Relaxed surfaces of CoNb3S6 (P6322)

Miller indices refer to the conventional cell with roughly a = 5.8 Å, c = 11.9 Å. A slab's termination, or an adsorbate's site, needn't be the most stable one. Unless it was free, the lattice is the bulk crystal's, which may come from another functional.

A (0001) slab (4 Co, 12 Nb and 24 S atoms), relaxed in r2SCAN:
40
Lattice="5.8027 0 0 0 10.0473 0 0 0 26.7625" pbc="T T F"
Co 2.88 8.37 7.766
S 1.915 0.024 8.835
S 4.844 1.682 8.84
S 4.828 5.009 8.842
S 1.927 6.659 8.826
S 4.848 8.378 8.819
S 1.94 3.353 8.855
Nb 5.773 0.007 10.409
Nb 2.929 1.692 10.387
Nb 0.002 3.352 10.411
Nb 2.918 5.01 10.414
Nb 5.781 6.685 10.381
Nb 2.893 8.372 10.453
S 1.92 0.023 11.945
S 1.923 6.685 11.949
S 4.836 1.68 11.964
S 1.937 3.347 11.962
S 4.839 5.026 11.966
S 4.838 8.374 11.958
Co 2.895 1.672 13.382
Co 0.006 6.695 13.38
S 3.865 0.003 14.797
S 0.978 1.662 14.813
S 3.866 3.351 14.805
S 0.981 5.047 14.818
S 3.868 6.704 14.798
S 0.964 8.371 14.8
Nb 0.008 3.349 16.309
Nb 5.786 10.033 16.348
Nb 2.923 1.662 16.382
Nb 2.931 5.032 16.354
Nb 5.775 6.716 16.375
Nb 2.899 8.377 16.351
S 0.974 1.636 17.936
S 3.856 3.354 17.944
S 0.986 5.047 17.928
S 3.86 6.706 17.923
S 0.961 8.377 17.907
S 3.876 10.033 17.921
Co 0.022 3.346 18.996

A (0001) slab (4 Co, 12 Nb and 24 S atoms), relaxed in r2SCAN with the first 20 atoms held:
40
Lattice="5.8027 0 0 0 10.0473 0 0 0 25.3269" pbc="T T F"
Nb 0 0 10.386
Nb 2.907 1.675 10.363
Nb 0.006 3.348 10.409
Nb 2.901 5.024 10.386
Nb 0.006 6.699 10.363
Nb 2.907 8.372 10.409
S 1.934 0.01 11.941
S 4.834 1.669 11.942
S 1.945 3.349 11.946
S 4.835 5.033 11.941
S 1.932 6.693 11.942
S 4.846 8.372 11.946
Co 2.901 1.663 13.381
Co 0 6.687 13.381
S 3.869 0.01 14.822
S 0.969 1.669 14.821
S 3.858 3.349 14.817
S 0.967 5.033 14.822
S 3.87 6.693 14.821
S 0.957 8.372 14.817
Co 0 3.347 7.762
Co 2.902 8.37 7.762
S 1.911 0.03 8.79
S 4.824 1.633 8.787
S 1.976 3.354 8.792
S 4.813 5.054 8.79
S 1.922 6.657 8.787
S 4.878 8.378 8.792
Nb 2.892 1.678 16.398
Nb 5.802 3.355 16.367
Nb 2.904 5.02 16.373
Nb 5.793 6.702 16.398
Nb 2.9 8.378 16.367
Nb 0.002 10.044 16.373
S 0.952 1.678 17.929
S 3.872 3.355 17.927
S 0.968 5.02 17.924
S 3.853 6.702 17.929
S 0.971 8.379 17.927
S 3.869 10.044 17.924
